Relaxed structures: Ru(0001) on BaO(001) (rock salt structure)

The metal film is strained to fit the substrate, and the learned potential PET-MAD placed it. DFT then relaxed the substrate's upper half and the film's two nearest planes, with the rest of the film rigid.

The substrate's slab alone (15 Ba and 15 O atoms), relaxed in r2SCAN+rVV10:
30
Lattice="3.9016 3.9016 0 -7.8033 11.7049 0 0 0 26.0437" pbc="T T F"
Ba -1.952 5.848 5.5
Ba 1.949 5.848 5.5
Ba -5.854 9.75 5.5
Ba -1.952 9.75 5.5
Ba -5.854 13.652 5.5
O -0.027 3.886 5.595
O 3.875 3.886 5.595
O -3.928 7.787 5.595
O -0.027 7.787 5.595
O -3.928 11.689 5.595
Ba 0 0 8.231
O 1.951 1.951 8.231
Ba 0 3.902 8.231
O -1.951 5.852 8.231
O 1.951 5.852 8.231
Ba -3.902 7.803 8.231
Ba 0 7.803 8.231
O -5.853 9.754 8.231
O -1.951 9.754 8.231
Ba -3.902 11.705 8.231
O -3.944 11.716 10.849
O -0.037 3.914 10.894
O 3.874 3.914 10.858
O -3.921 7.816 10.859
O -0.004 7.821 10.861
Ba -5.85 9.76 10.943
Ba 1.95 1.952 10.956
Ba -1.955 5.841 10.966
Ba 1.952 5.857 10.968
Ba -1.948 9.742 10.954

The substrate's slab alone (15 Ba and 15 O atoms), relaxed in r2SCAN+rVV10:
30
Lattice="3.9016 3.9016 0 -7.8033 11.7049 0 0 0 26.0437" pbc="T T F"
Ba -1.952 5.848 5.5
Ba 1.949 5.848 5.5
Ba -5.854 9.75 5.5
Ba -1.952 9.75 5.5
Ba -5.854 13.652 5.5
O -0.027 3.886 5.595
O 3.875 3.886 5.595
O -3.928 7.787 5.595
O -0.027 7.787 5.595
O -3.928 11.689 5.595
Ba 0 0 8.231
O 1.951 1.951 8.231
Ba 0 3.902 8.231
O -1.951 5.852 8.231
O 1.951 5.852 8.231
Ba -3.902 7.803 8.231
Ba 0 7.803 8.231
O -5.853 9.754 8.231
O -1.951 9.754 8.231
Ba -3.902 11.705 8.231
O 0.023 3.908 10.861
O -3.879 7.81 10.861
O 0.023 7.81 10.861
O -7.78 11.711 10.861
O -3.879 11.711 10.861
Ba 1.948 1.952 10.954
Ba -1.954 5.853 10.954
Ba 1.948 5.853 10.954
Ba -5.856 9.755 10.954
Ba -1.954 9.755 10.954

The strained film alone (48 Ru atoms), relaxed in r2SCAN+rVV10:
48
Lattice="3.9016 3.9016 0 -7.8033 11.7049 0 0 0 26.0437" pbc="T T F"
Ru 0.459 3.525 13.32
Ru -2.142 4.176 13.32
Ru 2.409 5.476 13.32
Ru -0.192 6.127 13.32
Ru -2.793 6.777 13.32
Ru -0.842 8.728 13.32
Ru -3.443 9.378 13.32
Ru -6.044 10.028 13.32
Ru -1.492 11.329 13.32
Ru -4.093 11.979 13.32
Ru -6.694 12.629 13.32
Ru -4.744 14.58 13.32
Ru 1.556 2.426 15.366
Ru -1.045 3.077 15.366
Ru 3.507 4.377 15.366
Ru 0.906 5.028 15.366
Ru -1.695 5.678 15.366
Ru 0.256 7.629 15.366
Ru -2.345 8.279 15.366
Ru -4.946 8.929 15.366
Ru -0.394 10.23 15.366
Ru -2.995 10.88 15.366
Ru -5.597 11.53 15.366
Ru -3.646 13.481 15.366
Ru 0.46 3.529 17.486
Ru -2.141 4.179 17.486
Ru 2.411 5.479 17.486
Ru -0.19 6.13 17.486
Ru -2.791 6.78 17.486
Ru -0.84 8.731 17.486
Ru -3.442 9.381 17.486
Ru -6.043 10.031 17.486
Ru -1.491 11.332 17.486
Ru -4.092 11.982 17.486
Ru -6.693 12.632 17.486
Ru -4.742 14.583 17.486
Ru 1.544 2.445 19.614
Ru -1.057 3.095 19.614
Ru 3.495 4.396 19.614
Ru 0.894 5.046 19.614
Ru -1.707 5.696 19.614
Ru 0.243 7.647 19.614
Ru -2.358 8.297 19.614
Ru -4.959 8.947 19.614
Ru -0.407 10.248 19.614
Ru -3.008 10.898 19.614
Ru -5.609 11.549 19.614
Ru -3.658 13.499 19.614
